Relaxed structures from a DFT study of the Cu adatom on Al-terminated θ-CuAl2(001)

They can include metastable forms and reference structures, such as a clean host or a free molecule. Learned potentials proposed many of the starting structures, and made any amorphous part.

A slab (Al64Cu33), relaxed in r2SCAN with the first 32 atoms held:
97
Lattice="12.0034 0 0 0 12.0034 0 0 0 23" pbc="T T F"
Cu 0 0 6.5
Cu 6.002 0 6.5
Cu 3.001 3.001 6.5
Cu 9.002 3.001 6.5
Cu 0 6.002 6.5
Cu 6.002 6.002 6.5
Cu 3.001 9.002 6.5
Cu 9.002 9.002 6.5
Al 3.957 0.956 7.7
Al 9.958 0.956 7.7
Al 0.956 2.045 7.7
Al 6.957 2.045 7.7
Al 5.046 3.957 7.7
Al 11.048 3.957 7.7
Al 2.045 5.046 7.7
Al 8.047 5.046 7.7
Al 3.957 6.957 7.7
Al 9.958 6.957 7.7
Al 0.956 8.047 7.7
Al 6.957 8.047 7.7
Al 5.046 9.958 7.7
Al 11.048 9.958 7.7
Al 2.045 11.048 7.7
Al 8.047 11.048 7.7
Cu 0 0 8.9
Cu 6.002 0 8.9
Cu 3.001 3.001 8.9
Cu 9.002 3.001 8.9
Cu 0 6.002 8.9
Cu 6.002 6.002 8.9
Cu 3.001 9.002 8.9
Cu 9.002 9.002 8.9
Al 8.052 0.95 10.041
Al 5.036 2.049 10.032
Al 0.965 3.947 10.05
Al 6.947 3.958 10.04
Al 9.957 5.047 10.03
Al 2.052 6.953 10.041
Al 8.035 6.969 10.048
Al 5.044 8.046 10.042
Al 11.048 8.059 10.039
Al 0.953 9.969 10.033
Al 6.957 9.959 10.041
Al 3.949 11.055 10.045
Al 2.026 0.974 10.074
Al 11.057 2.035 10.051
Al 3.956 5.024 10.066
Al 9.982 11.048 10.066
Cu 9 3.013 11.281
Cu 5.99 6.001 11.316
Cu 11.992 6.005 11.278
Cu 3.008 8.999 11.303
Cu 9.004 9.015 11.314
Cu 6.005 11.997 11.301
Cu 0.013 0.012 11.358
Cu 2.989 2.987 11.356
Al 3.98 0.944 12.401
Al 6.947 2.063 12.437
Al 3.908 6.929 12.44
Al 9.932 6.965 12.449
Al 0.938 8.059 12.437
Al 2.054 11.022 12.401
Al 8.077 11.097 12.437
Al 9.987 0.986 12.468
Al 11.077 3.93 12.452
Al 5.019 3.952 12.508
Al 2.017 5.019 12.464
Al 8.042 5.074 12.453
Al 6.925 8.081 12.456
Al 5.024 9.982 12.503
Al 11.052 9.986 12.509
Al 0.969 2.031 12.588
Cu 8.976 3.05 13.704
Cu 11.957 6.029 13.698
Cu 5.974 6.007 13.772
Cu 3.004 9 13.758
Cu 8.999 9.031 13.77
Cu 6.008 12.001 13.752
Cu 0.076 0.018 13.895
Cu 2.984 2.927 13.889
Al 2.673 0.32 14.649
Al 8.036 1.009 14.724
Al 5.184 2.124 14.678
Al 6.964 3.983 14.735
Al 3.84 5.124 14.697
Al 9.909 5.102 14.688
Al 8.08 6.927 14.697
Al 1.992 6.968 14.723
Al 5.074 8.031 14.688
Al 11.014 8.032 14.74
Al 0.869 9.815 14.68
Al 6.98 9.938 14.69
Al 9.88 11.166 14.697
Al 10.802 2.067 14.852
Al 0.942 4.207 14.851
Cu 1.079 1.925 15.21
Al 4.45 10.562 15.164

A slab (Al64Cu33), relaxed in r2SCAN with the first 32 atoms held:
97
Lattice="12.0034 0 0 0 12.0034 0 0 0 23" pbc="T T F"
Cu 0 0 6.5
Cu 6.002 0 6.5
Cu 3.001 3.001 6.5
Cu 9.002 3.001 6.5
Cu 0 6.002 6.5
Cu 6.002 6.002 6.5
Cu 3.001 9.002 6.5
Cu 9.002 9.002 6.5
Al 3.957 0.956 7.7
Al 9.958 0.956 7.7
Al 0.956 2.045 7.7
Al 6.957 2.045 7.7
Al 5.046 3.957 7.7
Al 11.048 3.957 7.7
Al 2.045 5.046 7.7
Al 8.047 5.046 7.7
Al 3.957 6.957 7.7
Al 9.958 6.957 7.7
Al 0.956 8.047 7.7
Al 6.957 8.047 7.7
Al 5.046 9.958 7.7
Al 11.048 9.958 7.7
Al 2.045 11.048 7.7
Al 8.047 11.048 7.7
Cu 0 0 8.9
Cu 6.002 0 8.9
Cu 3.001 3.001 8.9
Cu 9.002 3.001 8.9
Cu 0 6.002 8.9
Cu 6.002 6.002 8.9
Cu 3.001 9.002 8.9
Cu 9.002 9.002 8.9
Al 8.033 0.969 10.043
Al 11.054 2.043 10.045
Al 0.969 3.951 10.043
Al 9.946 5.046 10.039
Al 2.06 6.943 10.039
Al 5.052 8.034 10.043
Al 11.044 8.041 10.041
Al 0.961 9.962 10.041
Al 6.96 9.952 10.045
Al 9.96 11.046 10.047
Al 3.956 11.06 10.039
Al 2.047 0.973 10.059
Al 5.039 2.054 10.06
Al 6.948 3.963 10.06
Al 3.976 5.026 10.063
Al 8.029 6.956 10.059
Cu 6.014 0.006 11.293
Cu 3.004 3.008 11.35
Cu 8.996 2.988 11.293
Cu 11.998 5.999 11.291
Cu 3.004 9.008 11.292
Cu 9.008 8.991 11.315
Cu 0.012 11.997 11.315
Cu 5.995 5.999 11.35
Al 11.059 3.923 12.428
Al 2.028 5.056 12.437
Al 9.917 6.89 12.43
Al 3.946 6.975 12.437
Al 5.08 9.947 12.428
Al 2.113 11.089 12.43
Al 9.968 0.931 12.455
Al 4.015 1.005 12.505
Al 0.986 2.047 12.493
Al 6.913 2.089 12.515
Al 5.028 3.975 12.505
Al 7.997 4.988 12.505
Al 0.975 8.028 12.46
Al 6.955 8.017 12.493
Al 11.083 9.922 12.461
Al 8.072 11.038 12.455
Cu 9.014 2.954 13.725
Cu 11.984 5.993 13.727
Cu 3.009 9.022 13.727
Cu 6.048 11.991 13.725
Cu 9.02 8.964 13.77
Cu 0.038 11.986 13.77
Cu 3.047 3.046 13.895
Cu 5.956 5.955 13.895
Al 2.136 0.855 14.684
Al 8.124 0.878 14.673
Al 11.062 2.024 14.72
Al 0.848 3.889 14.681
Al 10.03 4.971 14.74
Al 3.499 5.504 14.678
Al 8.148 6.866 14.684
Al 11.078 8.065 14.675
Al 5.113 8.154 14.682
Al 0.937 9.928 14.675
Al 6.978 9.944 14.72
Al 4.031 10.977 14.74
Al 9.946 11.06 14.705
Cu 5.162 3.841 15.035
Al 1.697 7.306 14.999
Al 4.799 1.54 15.114
Al 7.463 4.204 15.114

A slab (Al64Cu33), relaxed in r2SCAN with the first 32 atoms held:
97
Lattice="12.0034 0 0 0 12.0034 0 0 0 23" pbc="T T F"
Cu 0 0 6.5
Cu 6.002 0 6.5
Cu 3.001 3.001 6.5
Cu 9.002 3.001 6.5
Cu 0 6.002 6.5
Cu 6.002 6.002 6.5
Cu 3.001 9.002 6.5
Cu 9.002 9.002 6.5
Al 3.957 0.956 7.7
Al 9.958 0.956 7.7
Al 0.956 2.045 7.7
Al 6.957 2.045 7.7
Al 5.046 3.957 7.7
Al 11.048 3.957 7.7
Al 2.045 5.046 7.7
Al 8.047 5.046 7.7
Al 3.957 6.957 7.7
Al 9.958 6.957 7.7
Al 0.956 8.047 7.7
Al 6.957 8.047 7.7
Al 5.046 9.958 7.7
Al 11.048 9.958 7.7
Al 2.045 11.048 7.7
Al 8.047 11.048 7.7
Cu 0 0 8.9
Cu 6.002 0 8.9
Cu 3.001 3.001 8.9
Cu 9.002 3.001 8.9
Cu 0 6.002 8.9
Cu 6.002 6.002 8.9
Cu 3.001 9.002 8.9
Cu 9.002 9.002 8.9
Al 8.05 0.953 10.035
Al 11.052 2.038 10.036
Al 3.967 5.036 10.036
Al 9.942 5.053 10.036
Al 2.064 6.939 10.03
Al 11.034 8.05 10.043
Al 0.952 9.972 10.044
Al 6.965 9.954 10.036
Al 3.95 11.064 10.036
Al 2.033 0.961 10.064
Al 5.04 2.048 10.057
Al 0.968 3.942 10.051
Al 6.954 3.963 10.057
Al 8.041 6.97 10.064
Al 5.061 8.035 10.05
Al 9.977 11.029 10.072
Cu 6 0.013 11.289
Cu 2.997 2.976 11.344
Cu 8.989 3.002 11.289
Cu 0.019 6 11.272
Cu 6.027 6.005 11.344
Cu 3.003 8.984 11.271
Cu 9.013 9.002 11.349
Cu 0 11.993 11.349
Al 9.939 0.967 12.409
Al 11.098 3.924 12.398
Al 5.024 3.979 12.355
Al 9.971 6.934 12.438
Al 0.928 8.074 12.427
Al 5.079 9.907 12.397
Al 2.068 11.036 12.438
Al 8.036 11.066 12.41
Al 3.976 0.931 12.508
Al 1.003 2.023 12.511
Al 6.926 2.077 12.469
Al 2.071 5.028 12.463
Al 8.072 5.027 12.507
Al 3.975 6.931 12.462
Al 6.98 7.999 12.511
Al 11.012 9.994 12.603
Cu 9.048 2.985 13.703
Cu 0.029 5.998 13.691
Cu 3.004 8.974 13.689
Cu 6.018 11.957 13.704
Cu 9.022 9.066 13.847
Cu 11.94 11.985 13.846
Cu 3.116 2.932 13.894
Cu 6.072 5.888 13.893
Cu 5.595 3.409 14.638
Al 2.093 0.736 14.682
Al 11.144 2.129 14.669
Al 0.99 3.964 14.727
Al 3.8 5.204 14.718
Al 8.268 6.909 14.681
Al 5.037 8.012 14.727
Al 11.126 8.047 14.71
Al 0.956 9.883 14.71
Al 6.873 9.861 14.668
Al 9.459 11.548 14.67
Al 10.184 4.93 14.771
Al 1.972 7.032 14.765
Al 4.071 10.823 14.768
Al 7.503 1.499 15.047
Al 4.636 1.329 15.238
Al 7.673 4.367 15.239

A slab (Al64Cu33), relaxed in r2SCAN with the first 32 atoms held:
97
Lattice="12.0034 0 0 0 12.0034 0 0 0 23" pbc="T T F"
Cu 0 0 6.5
Cu 6.002 0 6.5
Cu 3.001 3.001 6.5
Cu 9.002 3.001 6.5
Cu 0 6.002 6.5
Cu 6.002 6.002 6.5
Cu 3.001 9.002 6.5
Cu 9.002 9.002 6.5
Al 3.957 0.956 7.7
Al 9.958 0.956 7.7
Al 0.956 2.045 7.7
Al 6.957 2.045 7.7
Al 5.046 3.957 7.7
Al 11.048 3.957 7.7
Al 2.045 5.046 7.7
Al 8.047 5.046 7.7
Al 3.957 6.957 7.7
Al 9.958 6.957 7.7
Al 0.956 8.047 7.7
Al 6.957 8.047 7.7
Al 5.046 9.958 7.7
Al 11.048 9.958 7.7
Al 2.045 11.048 7.7
Al 8.047 11.048 7.7
Cu 0 0 8.9
Cu 6.002 0 8.9
Cu 3.001 3.001 8.9
Cu 9.002 3.001 8.9
Cu 0 6.002 8.9
Cu 6.002 6.002 8.9
Cu 3.001 9.002 8.9
Cu 9.002 9.002 8.9
Al 8.057 0.956 10.037
Al 5.046 2.056 10.037
Al 0.962 3.953 10.047
Al 9.955 5.04 10.047
Al 2.048 6.963 10.047
Al 11.042 8.05 10.047
Al 6.958 9.948 10.037
Al 3.946 11.048 10.037
Al 2.042 0.959 10.053
Al 11.043 2.037 10.054
Al 6.961 3.96 10.053
Al 3.964 5.041 10.054
Al 8.039 6.962 10.054
Al 5.043 8.044 10.053
Al 0.961 9.966 10.054
Al 9.961 11.044 10.053
Cu 6.002 0 11.244
Cu 0 0 11.327
Cu 3.004 2.996 11.317
Cu 8.997 2.997 11.317
Cu 0 6.002 11.291
Cu 6.002 6.002 11.327
Cu 3.006 9.006 11.317
Cu 8.999 9.008 11.317
Al 3.964 0.955 12.478
Al 9.933 0.956 12.488
Al 6.957 2.038 12.478
Al 0.955 2.052 12.487
Al 5.045 3.932 12.487
Al 11.051 3.948 12.464
Al 2.053 5.05 12.464
Al 8.054 5.047 12.487
Al 3.95 6.956 12.487
Al 9.95 6.954 12.464
Al 0.952 8.055 12.464
Al 6.958 8.072 12.487
Al 5.046 9.966 12.478
Al 11.049 9.951 12.487
Al 2.07 11.047 12.487
Al 8.04 11.048 12.478
Cu 6.002 0 13.596
Cu 0 6.002 13.732
Cu 0 0 13.796
Cu 3.007 2.988 13.779
Cu 8.99 2.995 13.779
Cu 6.002 6.002 13.795
Cu 3.014 9.009 13.779
Cu 8.996 9.015 13.779
Al 2.148 0.853 14.671
Al 11.101 2.12 14.711
Al 0.936 3.95 14.724
Al 6.855 3.855 14.671
Al 3.882 5.099 14.71
Al 9.951 5.066 14.724
Al 2.052 6.938 14.724
Al 8.121 6.905 14.71
Al 5.149 8.149 14.671
Al 11.068 8.054 14.724
Al 0.903 9.884 14.711
Al 9.857 11.15 14.672
Al 7.968 1 14.873
Al 5.002 1.967 14.873
Al 7.002 10.037 14.873
Al 4.036 11.002 14.874
Cu 6.002 0 16.017

A slab (Al64Cu33), relaxed in r2SCAN with the first 32 atoms held:
97
Lattice="12.0034 0 0 0 12.0034 0 0 0 23" pbc="T T F"
Cu 0 0 6.5
Cu 6.002 0 6.5
Cu 3.001 3.001 6.5
Cu 9.002 3.001 6.5
Cu 0 6.002 6.5
Cu 6.002 6.002 6.5
Cu 3.001 9.002 6.5
Cu 9.002 9.002 6.5
Al 3.957 0.956 7.7
Al 9.958 0.956 7.7
Al 0.956 2.045 7.7
Al 6.957 2.045 7.7
Al 5.046 3.957 7.7
Al 11.048 3.957 7.7
Al 2.045 5.046 7.7
Al 8.047 5.046 7.7
Al 3.957 6.957 7.7
Al 9.958 6.957 7.7
Al 0.956 8.047 7.7
Al 6.957 8.047 7.7
Al 5.046 9.958 7.7
Al 11.048 9.958 7.7
Al 2.045 11.048 7.7
Al 8.047 11.048 7.7
Cu 0 0 8.9
Cu 6.002 0 8.9
Cu 3.001 3.001 8.9
Cu 9.002 3.001 8.9
Cu 0 6.002 8.9
Cu 6.002 6.002 8.9
Cu 3.001 9.002 8.9
Cu 9.002 9.002 8.9
Al 2.048 0.945 10.036
Al 11.06 2.04 10.044
Al 5.071 2.056 9.994
Al 0.953 3.956 10.034
Al 6.955 3.957 10.043
Al 3.942 5.059 10.04
Al 8.04 6.949 10.047
Al 0.963 9.953 10.041
Al 6.947 9.965 10.042
Al 8.04 0.952 10.054
Al 9.972 5.036 10.057
Al 2.034 6.971 10.073
Al 11.052 8.033 10.052
Al 5.021 8.052 10.057
Al 3.968 11.033 10.077
Al 9.961 11.05 10.051
Cu 3 3.002 11.263
Cu 9.008 2.995 11.293
Cu -0.001 5.978 11.334
Cu 5.986 6.007 11.298
Cu 8.988 8.99 11.282
Cu 0.013 11.989 11.305
Cu 6.017 11.991 11.327
Cu 2.994 9.011 11.354
Al 3.991 0.971 12.296
Al 9.944 0.917 12.428
Al 8.026 5.04 12.439
Al 6.879 8.104 12.428
Al 11.052 9.912 12.447
Al 1.001 1.969 12.536
Al 6.967 2.047 12.472
Al 11.1 3.898 12.463
Al 5.064 3.954 12.466
Al 2.055 5.001 12.478
Al 3.925 6.937 12.468
Al 9.938 6.929 12.458
Al 0.951 8.002 12.515
Al 8.03 11.039 12.465
Al 2.047 11.061 12.475
Al 4.94 10.057 12.646
Cu 3.062 2.91 13.638
Cu 9.018 2.99 13.741
Cu 5.946 6.006 13.742
Cu 8.971 8.975 13.714
Cu 11.973 11.952 13.735
Cu 5.931 0.033 13.822
Cu 0.007 5.934 13.819
Cu 2.955 9.026 13.834
Al 3.362 0.096 14.697
Al 8.117 0.855 14.689
Al 11.011 2.039 14.68
Al 9.847 5.121 14.667
Al 2.175 6.833 14.691
Al 7.99 6.96 14.711
Al 11.008 8.023 14.731
Al 5.082 8.095 14.708
Al 0.826 9.874 14.71
Al 6.933 9.929 14.728
Al 9.944 10.998 14.725
Al 5.281 2.188 14.777
Al 1.064 3.933 14.828
Al 7.065 4.08 14.765
Al 3.988 4.898 14.871
Cu 1.335 1.499 15.09
Al 3.134 2.619 16.213

A slab (Al64Cu33), relaxed in r2SCAN with the first 32 atoms held:
97
Lattice="12.0034 0 0 0 12.0034 0 0 0 23" pbc="T T F"
Cu 0 0 6.5
Cu 6.002 0 6.5
Cu 3.001 3.001 6.5
Cu 9.002 3.001 6.5
Cu 0 6.002 6.5
Cu 6.002 6.002 6.5
Cu 3.001 9.002 6.5
Cu 9.002 9.002 6.5
Al 3.957 0.956 7.7
Al 9.958 0.956 7.7
Al 0.956 2.045 7.7
Al 6.957 2.045 7.7
Al 5.046 3.957 7.7
Al 11.048 3.957 7.7
Al 2.045 5.046 7.7
Al 8.047 5.046 7.7
Al 3.957 6.957 7.7
Al 9.958 6.957 7.7
Al 0.956 8.047 7.7
Al 6.957 8.047 7.7
Al 5.046 9.958 7.7
Al 11.048 9.958 7.7
Al 2.045 11.048 7.7
Al 8.047 11.048 7.7
Cu 0 0 8.9
Cu 6.002 0 8.9
Cu 3.001 3.001 8.9
Cu 9.002 3.001 8.9
Cu 0 6.002 8.9
Cu 6.002 6.002 8.9
Cu 3.001 9.002 8.9
Cu 9.002 9.002 8.9
Al 2.045 0.947 10.029
Al 5.052 2.047 10.036
Al 0.963 3.968 10.041
Al 9.955 5.046 10.044
Al 3.958 5.052 10.036
Al 2.046 6.952 10.047
Al 11.048 8.042 10.048
Al 0.958 9.96 10.047
Al 6.954 9.964 10.047
Al 9.958 11.047 10.046
Al 8.038 0.959 10.052
Al 11.055 2.049 10.055
Al 6.959 3.964 10.055
Al 8.033 6.958 10.056
Al 5.042 8.041 10.053
Al 3.958 11.046 10.053
Cu 5.99 -0.001 11.314
Cu 11.995 0.001 11.309
Cu 3 3.006 11.266
Cu 9.004 2.996 11.315
Cu 0.003 6.001 11.3
Cu 5.996 5.999 11.319
Cu 3.001 8.997 11.309
Cu 8.997 8.995 11.299
Al 9.931 0.929 12.46
Al 3.935 0.965 12.459
Al 0.961 2.036 12.455
Al 6.911 2.046 12.472
Al 11.071 3.95 12.455
Al 5.025 3.966 12.472
Al 2.015 5.018 12.549
Al 8.055 5.034 12.491
Al 3.941 6.923 12.474
Al 9.957 6.931 12.458
Al 0.943 8.048 12.457
Al 6.951 8.042 12.493
Al 11.043 9.942 12.461
Al 5.048 9.956 12.485
Al 8.028 11.038 12.473
Al 2.031 11.07 12.46
Cu 3.01 3.005 13.642
Cu 0.007 6.016 13.74
Cu 5.96 0.011 13.781
Cu 8.965 2.984 13.767
Cu 6.026 5.998 13.782
Cu 2.991 9.023 13.763
Cu 8.992 8.982 13.755
Cu 11.987 11.993 13.76
Cu 0.76 3.741 14.469
Al 3.798 11.184 14.645
Al 8.075 0.883 14.7
Al 11.048 2.069 14.684
Al 6.838 3.838 14.669
Al 8.179 6.837 14.691
Al 2.1 6.905 14.673
Al 11.054 8.037 14.732
Al 5.085 8.094 14.705
Al 0.873 9.889 14.69
Al 6.916 9.928 14.723
Al 9.916 11.053 14.714
Al 10.047 4.994 14.769
Al 4.008 5.066 14.834
Al 1.917 1.071 14.881
Al 4.933 2.023 14.859
Al 2.691 3.236 16.16

A slab (Al64Cu33), relaxed in r2SCAN with the first 32 atoms held:
97
Lattice="12.0034 0 0 0 12.0034 0 0 0 23" pbc="T T F"
Cu 0 0 6.5
Cu 6.002 0 6.5
Cu 3.001 3.001 6.5
Cu 9.002 3.001 6.5
Cu 0 6.002 6.5
Cu 6.002 6.002 6.5
Cu 3.001 9.002 6.5
Cu 9.002 9.002 6.5
Al 3.957 0.956 7.7
Al 9.958 0.956 7.7
Al 0.956 2.045 7.7
Al 6.957 2.045 7.7
Al 5.046 3.957 7.7
Al 11.048 3.957 7.7
Al 2.045 5.046 7.7
Al 8.047 5.046 7.7
Al 3.957 6.957 7.7
Al 9.958 6.957 7.7
Al 0.956 8.047 7.7
Al 6.957 8.047 7.7
Al 5.046 9.958 7.7
Al 11.048 9.958 7.7
Al 2.045 11.048 7.7
Al 8.047 11.048 7.7
Cu 0 0 8.9
Cu 6.002 0 8.9
Cu 3.001 3.001 8.9
Cu 9.002 3.001 8.9
Cu 0 6.002 8.9
Cu 6.002 6.002 8.9
Cu 3.001 9.002 8.9
Cu 9.002 9.002 8.9
Al 8.059 0.956 10.039
Al 5.033 2.051 10.043
Al 6.951 3.959 10.045
Al 9.972 5.032 10.044
Al 2.045 6.945 10.039
Al 8.045 6.959 10.047
Al 5.041 8.043 10.041
Al 11.045 8.053 10.045
Al 0.95 9.971 10.043
Al 6.961 9.964 10.041
Al 3.942 11.062 10.039
Al 2.026 0.975 10.062
Al 11.057 2.039 10.06
Al 0.962 3.948 10.06
Al 3.955 5.029 10.059
Al 9.976 11.049 10.059
Cu 0.006 0.002 11.349
Cu 6.007 0.003 11.291
Cu 2.998 2.994 11.35
Cu 9.01 3.014 11.294
Cu 5.989 6.008 11.315
Cu 11.99 5.995 11.294
Cu 2.998 8.997 11.291
Cu 8.996 9.015 11.315
Al 3.973 0.946 12.438
Al 6.945 2.08 12.428
Al 3.888 6.916 12.43
Al 0.921 8.059 12.428
Al 2.055 11.031 12.438
Al 8.088 11.116 12.43
Al 10.008 1.015 12.507
Al 0.975 2.026 12.5
Al 11.093 3.911 12.521
Al 5.016 3.955 12.493
Al 1.986 4.997 12.507
Al 8.037 5.072 12.455
Al 9.933 6.967 12.456
Al 6.921 8.083 12.461
Al 5.026 9.978 12.459
Al 11.049 9.989 12.493
Cu 6.02 0.009 13.726
Cu 8.989 3.048 13.725
Cu 11.956 6.015 13.726
Cu 2.992 8.984 13.726
Cu 5.962 6.02 13.77
Cu 8.984 9.042 13.771
Cu 0.043 0.048 13.894
Cu 2.953 2.958 13.894
Al 2.497 0.504 14.678
Al 7.972 1.032 14.741
Al 5.152 2.113 14.681
Al 6.942 3.978 14.72
Al 3.864 5.15 14.684
Al 9.879 5.125 14.675
Al 8.058 6.946 14.705
Al 1.969 7.032 14.741
Al 5.063 8.079 14.675
Al 11.027 8.063 14.72
Al 0.889 9.853 14.682
Al 6.925 9.941 14.675
Al 9.855 11.14 14.684
Cu 0.832 2.169 15.021
Al 4.3 10.704 14.994
Al 10.537 1.797 15.119
Al 1.205 4.468 15.119

A slab (Al64Cu33), relaxed in r2SCAN with the first 32 atoms held:
97
Lattice="12.0034 0 0 0 12.0034 0 0 0 23" pbc="T T F"
Cu 0 0 6.5
Cu 6.002 0 6.5
Cu 3.001 3.001 6.5
Cu 9.002 3.001 6.5
Cu 0 6.002 6.5
Cu 6.002 6.002 6.5
Cu 3.001 9.002 6.5
Cu 9.002 9.002 6.5
Al 3.957 0.956 7.7
Al 9.958 0.956 7.7
Al 0.956 2.045 7.7
Al 6.957 2.045 7.7
Al 5.046 3.957 7.7
Al 11.048 3.957 7.7
Al 2.045 5.046 7.7
Al 8.047 5.046 7.7
Al 3.957 6.957 7.7
Al 9.958 6.957 7.7
Al 0.956 8.047 7.7
Al 6.957 8.047 7.7
Al 5.046 9.958 7.7
Al 11.048 9.958 7.7
Al 2.045 11.048 7.7
Al 8.047 11.048 7.7
Cu 0 0 8.9
Cu 6.002 0 8.9
Cu 3.001 3.001 8.9
Cu 9.002 3.001 8.9
Cu 0 6.002 8.9
Cu 6.002 6.002 8.9
Cu 3.001 9.002 8.9
Cu 9.002 9.002 8.9
Al 2.056 0.953 10.036
Al 5.051 2.037 10.042
Al 11.049 2.048 10.034
Al 0.962 3.945 10.045
Al 8.055 6.964 10.046
Al 11.047 8.049 10.043
Al 5.039 8.057 10.041
Al 0.944 9.932 9.993
Al 9.945 11.063 10.039
Al 8.032 0.968 10.073
Al 6.972 3.952 10.053
Al 3.954 5.043 10.051
Al 9.97 5.032 10.058
Al 2.048 6.964 10.054
Al 6.952 9.983 10.056
Al 3.971 11.036 10.078
Cu 12.001 0 11.262
Cu 3.015 2.986 11.305
Cu 9.027 3.002 11.335
Cu 0.006 5.996 11.294
Cu 6.015 6.016 11.282
Cu 3.014 8.987 11.326
Cu 8.997 9.018 11.297
Cu 5.993 0.008 11.355
Al 2.029 11.012 12.294
Al 5.092 3.952 12.446
Al 2.084 5.059 12.428
Al 9.964 6.979 12.439
Al 6.899 8.126 12.428
Al 10.005 0.946 12.477
Al 3.942 0.952 12.476
Al 1.032 1.999 12.537
Al 7.004 2.051 12.516
Al 11.107 3.905 12.465
Al 8.076 5.067 12.458
Al 3.966 6.973 12.464
Al 0.954 8.037 12.473
Al 11.05 9.939 12.466
Al 8.069 11.081 12.465
Al 4.947 10.067 12.649
Cu 0.092 11.94 13.637
Cu 3.052 3.028 13.736
Cu 0.012 5.988 13.744
Cu 6.03 6.034 13.714
Cu 8.997 9.06 13.739
Cu 5.985 0.048 13.833
Cu 9.071 2.995 13.82
Cu 2.968 9.072 13.821
Al 8.179 0.824 14.69
Al 5.132 2.177 14.707
Al 0.961 3.991 14.678
Al 6.982 3.997 14.73
Al 4.008 5.056 14.725
Al 9.881 5.162 14.667
Al 2.152 6.886 14.687
Al 8.042 7.019 14.714
Al 5.077 8.072 14.726
Al 6.91 9.924 14.707
Al 2.892 11.639 14.696
Al 11.071 1.934 14.829
Al 10.916 7.939 14.768
Al 0.81 9.718 14.777
Al 10.111 11.011 14.875
Cu 1.5 1.666 15.095
Al 0.381 11.868 16.214

A slab (Al64Cu33), relaxed in r2SCAN with the first 32 atoms held:
97
Lattice="12.0034 0 0 0 12.0034 0 0 0 23" pbc="T T F"
Cu 0 0 6.5
Cu 6.002 0 6.5
Cu 3.001 3.001 6.5
Cu 9.002 3.001 6.5
Cu 0 6.002 6.5
Cu 6.002 6.002 6.5
Cu 3.001 9.002 6.5
Cu 9.002 9.002 6.5
Al 3.957 0.956 7.7
Al 9.958 0.956 7.7
Al 0.956 2.045 7.7
Al 6.957 2.045 7.7
Al 5.046 3.957 7.7
Al 11.048 3.957 7.7
Al 2.045 5.046 7.7
Al 8.047 5.046 7.7
Al 3.957 6.957 7.7
Al 9.958 6.957 7.7
Al 0.956 8.047 7.7
Al 6.957 8.047 7.7
Al 5.046 9.958 7.7
Al 11.048 9.958 7.7
Al 2.045 11.048 7.7
Al 8.047 11.048 7.7
Cu 0 0 8.9
Cu 6.002 0 8.9
Cu 3.001 3.001 8.9
Cu 9.002 3.001 8.9
Cu 0 6.002 8.9
Cu 6.002 6.002 8.9
Cu 3.001 9.002 8.9
Cu 9.002 9.002 8.9
Al 8.053 0.958 10.045
Al 5.032 2.031 10.044
Al 0.955 3.945 10.039
Al 6.959 3.958 10.047
Al 9.964 5.042 10.041
Al 3.959 5.052 10.045
Al 2.051 6.97 10.043
Al 8.043 6.963 10.041
Al 11.062 8.062 10.039
Al 6.946 9.958 10.039
Al 9.971 11.054 10.043
Al 2.038 0.947 10.06
Al 11.049 2.028 10.059
Al 5.028 8.049 10.059
Al 0.975 9.978 10.063
Al 3.948 11.041 10.06
Cu 5.995 0.013 11.293
Cu 3.013 2.994 11.294
Cu 9.015 3.007 11.315
Cu 0.003 5.997 11.291
Cu 6.008 6.014 11.315
Cu 2.994 9.005 11.35
Cu 8.997 9.006 11.291
Cu 0.003 11.997 11.35
Al 11.116 3.916 12.43
Al 2.079 5.057 12.429
Al 0.945 8.03 12.437
Al 6.916 8.115 12.43
Al 11.031 9.948 12.437
Al 8.059 11.082 12.428
Al 3.912 0.91 12.516
Al 9.989 0.954 12.494
Al 1.014 1.996 12.506
Al 6.968 2.071 12.455
Al 5.071 3.966 12.455
Al 8.084 5.083 12.46
Al 3.955 6.988 12.494
Al 9.978 6.977 12.46
Al 4.997 10.017 12.505
Al 2.026 11.029 12.502
Cu 6.015 0.047 13.725
Cu 3.048 3.013 13.726
Cu 0.009 5.984 13.726
Cu 8.985 9.011 13.726
Cu 9.042 3.019 13.77
Cu 6.02 6.041 13.77
Cu 2.956 9.049 13.894
Cu 0.046 11.959 13.894
Al 8.062 0.977 14.72
Al 5.126 2.125 14.671
Al 11.14 2.148 14.684
Al 6.947 3.946 14.705
Al 1.031 4.03 14.741
Al 3.978 5.06 14.72
Al 9.941 5.077 14.676
Al 2.113 6.851 14.681
Al 8.078 6.94 14.676
Al 5.149 8.14 14.683
Al 0.499 9.502 14.678
Al 7.031 10.034 14.741
Al 9.851 11.115 14.682
Al 10.7 7.699 14.999
Cu 2.163 11.167 15.027
Al 1.797 1.463 15.116
Al 4.463 10.802 15.114
